Relaxed surfaces of Rb3LaSb2O6 (P-3m1)

Miller indices refer to the conventional cell with roughly a = 6.4 Å, c = 7.6 Å. A slab's termination, or an adsorbate's site, needn't be the most stable one. Unless it was free, the lattice is the bulk crystal's, which may come from another functional.

A (0001) slab (4 La, 24 O, 12 Rb and 8 Sb atoms), relaxed in r2SCAN:
48
Lattice="6.2862 0 0 0 10.8879 0 0 0 30.9448" pbc="T T F"
Rb 0 10.869 8.131
Sb 3.143 1.836 9.323
Sb 0 7.229 9.366
O 1.657 0.906 10.166
O 4.629 0.906 10.166
O 0 9.013 10.166
O 3.143 3.41 10.422
O 1.437 6.474 10.408
O 4.849 6.474 10.408
Rb 0 3.678 10.581
Rb 3.143 9.012 10.573
La 3.143 5.445 11.669
La 0 10.872 11.725
Rb 3.143 1.824 12.866
Rb 0 7.229 12.894
O 0 1.935 13.087
O 1.678 9.914 13.111
O 4.608 9.914 13.111
O 1.47 4.474 13.164
O 4.816 4.474 13.164
O 3.143 7.367 13.182
Sb 0 3.611 14.077
Sb 3.143 9.078 14.075
Rb 3.143 5.435 15.446
Rb 0 0.009 15.499
Sb 3.143 1.832 16.868
Sb 0 7.254 16.87
O 1.673 0.97 17.781
O 4.613 0.97 17.781
O 1.465 6.418 17.833
O 4.821 6.418 17.833
O 0 8.965 17.762
O 3.143 3.509 17.858
Rb 0 3.62 18.079
Rb 3.143 9.103 18.051
La 3.143 5.46 19.22
La 0 -0.001 19.276
Rb 3.143 1.766 20.364
Rb 0 7.319 20.371
O 0 2.034 20.523
O 1.706 9.858 20.537
O 4.58 9.858 20.537
O 1.486 4.538 20.779
O 4.8 4.538 20.779
O 3.143 7.319 20.779
Sb 0 3.608 21.621
Sb 3.143 9.102 21.579
Rb 3.143 5.463 22.814

A (0001) slab (2 La, 12 O, 6 Rb and 4 Sb atoms), relaxed in r2SCAN with the first 7 atoms held:
24
Lattice="6.2862 0 0 -3.1431 5.444 0 0 0 29.5536" pbc="T T F"
Sb 0 3.629 12.69
Rb 0 0 14.081
Sb 3.143 1.815 15.472
O 1.674 0.967 16.41
O 4.612 0.967 16.41
O 3.143 3.511 16.41
Rb 0 3.629 16.696
Sb 3.143 1.815 8.013
O 1.708 0.986 9.013
O 4.578 0.986 9.013
O 3.143 3.472 9.013
Rb 0 3.629 9.069
La 0 0 10.237
Rb 3.143 1.815 11.458
O 0 1.906 11.84
O -1.493 4.491 11.84
O 1.493 4.491 11.84
La 0 0 17.717
Rb 3.143 1.815 18.916
O 0 1.914 19.34
O -1.486 4.487 19.34
O 1.486 4.487 19.34
Sb 0 3.629 20.24
Rb 0 0 21.377
